Relaxed structures from a DFT study of I on S's site at the I2 stacking fault on (0001) in CdS (P63mc)

They can include metastable forms and reference structures, such as a clean host or a free molecule. Learned potentials proposed many of the starting structures, and made any amorphous part.

A guest at one site (Cd96IS95, charge +1), relaxed in r2SCAN:
192
Lattice="12.4917 -7.2121 0 0 14.4242 0 -2.082 -1.202 27.0713" pbc="T T T"
Cd 10.401 -3.6 0.028
Cd 8.374 -0.01 0.004
Cd 12.478 0.045 0.003
Cd 6.255 3.612 0.028
Cd 10.378 3.572 0.003
Cd 8.282 7.202 0.003
Cd 4.178 7.257 0.004
Cd 2.082 10.808 0.028
Cd 6.278 10.784 0.003
Cd 4.499 -0.193 0.133
Cd 2.082 3.993 0.133
Cd 12.157 7.019 0.133
S 6.249 -3.607 2.544
S 8.331 -0.001 2.545
S 10.407 3.605 2.544
S 0 7.216 2.544
S 4.164 7.216 2.545
S 8.325 7.211 2.544
S 10.413 -3.608 2.561
S -0.024 -0.014 2.604
S 4.189 -0.014 2.604
S 2.082 3.635 2.604
S 6.243 3.605 2.561
S 2.082 10.823 2.561
Cd 10.378 -5.999 3.433
Cd 4.171 -2.437 3.432
Cd 8.326 -2.403 3.398
Cd 2.082 1.202 3.373
Cd 6.278 1.213 3.433
Cd 10.41 1.203 3.398
Cd -0.025 4.831 3.432
Cd 4.19 4.831 3.433
Cd 8.33 4.81 3.398
Cd 2.082 8.412 3.398
Cd 6.247 8.415 3.398
Cd -0.007 11.987 3.433
S 8.326 -2.404 5.936
S 2.082 1.202 5.913
S 10.411 1.203 5.936
S 8.331 4.81 5.935
S 2.081 8.413 5.936
S 6.247 8.415 5.936
S 10.405 -6.007 5.96
S 4.164 -2.409 5.96
S 6.25 1.205 5.96
S -0.004 4.811 5.959
S 4.169 4.811 5.96
S 0 12.015 5.96
Cd 6.252 -3.609 6.788
Cd 10.402 -3.601 6.793
Cd 0.004 0.003 6.779
Cd 4.159 0.003 6.778
Cd 8.335 -0.004 6.785
Cd 2.082 3.601 6.778
Cd 6.256 3.612 6.793
Cd 10.403 3.603 6.789
Cd 0 7.22 6.788
Cd 4.164 7.221 6.785
Cd 8.322 7.208 6.789
Cd 2.082 10.809 6.794
S 6.246 -3.605 9.326
S 10.409 -3.607 9.331
S 0.003 0.002 9.319
S 4.16 0.002 9.318
S 8.33 -0.001 9.323
S 2.082 3.602 9.318
S 6.25 3.609 9.33
S 10.409 3.607 9.327
S 0.001 7.212 9.326
S 4.164 7.215 9.323
S 8.328 7.212 9.327
S 2.081 10.818 9.331
Cd 6.246 1.201 10.148
Cd 4.162 4.809 10.148
Cd 10.412 -6.012 10.156
Cd 4.163 -2.4 10.156
Cd 8.328 -2.403 10.158
Cd 2.081 1.202 10.161
Cd 10.41 1.202 10.156
Cd 0.003 4.806 10.156
Cd 8.331 4.81 10.165
Cd 2.082 8.414 10.158
Cd 6.246 8.415 10.156
Cd -0.001 12.024 10.156
S 10.413 -6.012 12.703
S 4.161 -2.4 12.702
S 8.329 -2.403 12.701
S 2.081 1.201 12.705
S 6.246 1.2 12.693
S 10.409 1.203 12.699
S 0.002 4.804 12.702
S 4.162 4.809 12.693
S 8.332 4.811 12.709
S 2.083 8.415 12.701
S 6.246 8.414 12.699
S 0 12.024 12.703
Cd 8.328 -4.808 13.522
Cd 2.08 -1.201 13.539
Cd 6.247 -1.202 13.526
Cd 10.412 -1.201 13.525
Cd 0 2.402 13.539
Cd 4.167 2.406 13.52
Cd 8.325 2.402 13.525
Cd 2.082 6.011 13.526
Cd 6.243 6.009 13.525
Cd 10.413 6.012 13.542
Cd 0 9.617 13.522
Cd 4.166 9.618 13.525
S 8.325 -4.806 16.071
S 2.079 -1.2 16.092
S 6.25 -1.203 16.075
S 10.41 -1.198 16.075
S 0 2.401 16.092
S 4.167 2.406 16.069
S 8.324 2.402 16.075
S 2.082 6.015 16.075
S 6.241 6.008 16.075
S 10.413 6.012 16.095
S 0 9.614 16.071
S 4.168 9.615 16.075
Cd 6.246 -3.605 16.902
Cd 10.403 -3.601 16.891
Cd 0 0.001 16.932
Cd 4.172 0.004 16.89
Cd 8.328 0 16.905
Cd 2.089 3.611 16.89
Cd 6.246 3.606 16.903
Cd 10.408 3.598 16.89
Cd 0 7.213 16.902
Cd 4.164 7.213 16.905
Cd 8.319 7.215 16.89
Cd 2.083 10.81 16.891
S 10.391 -3.594 19.445
S 4.183 0.011 19.444
S 2.101 3.618 19.444
S 10.409 3.584 19.445
S 8.308 7.223 19.445
S 2.083 10.797 19.445
S 6.245 -3.605 19.456
S 0 0.001 19.501
S 8.328 0 19.458
S 6.247 3.607 19.456
S 0 7.211 19.455
S 4.164 7.213 19.458
Cd 2.121 -1.224 20.218
Cd 0 2.45 20.218
Cd 10.37 5.988 20.218
Cd 8.322 -4.804 20.281
Cd 6.252 -1.205 20.278
Cd 10.41 -1.194 20.278
Cd 4.169 2.408 20.281
Cd 8.321 2.401 20.278
Cd 2.082 6.018 20.278
Cd 6.239 6.007 20.278
Cd 0 9.61 20.281
Cd 4.171 9.613 20.278
S 8.329 -4.808 22.84
S 2.133 -1.231 22.791
S 6.25 -1.21 22.833
S 10.415 -1.193 22.834
S 4.163 2.404 22.84
S 8.318 2.405 22.834
S 0 2.463 22.791
S 2.077 6.019 22.833
S 6.241 6.002 22.834
S 10.359 5.981 22.791
S 0 9.617 22.84
S 4.174 9.617 22.834
Cd 0 0 23.182
Cd 8.328 0 23.646
Cd 4.164 7.213 23.646
Cd 6.248 -3.606 23.675
Cd 10.395 -3.591 23.654
Cd 4.184 0.006 23.655
Cd 2.097 3.621 23.654
Cd 6.244 3.606 23.675
Cd 10.405 3.586 23.654
Cd 0 7.214 23.675
Cd 8.308 7.218 23.654
Cd 2.087 10.799 23.654
S 6.25 -3.608 26.228
S 10.368 -3.564 26.214
I 0 0 26.193
S 4.222 0.016 26.215
S 8.328 0 26.199
S 10.395 3.549 26.214
S 2.125 3.648 26.214
S 6.243 3.604 26.228
S 0 7.216 26.228
S 4.164 7.212 26.199
S 8.271 7.228 26.214
S 2.097 10.761 26.214
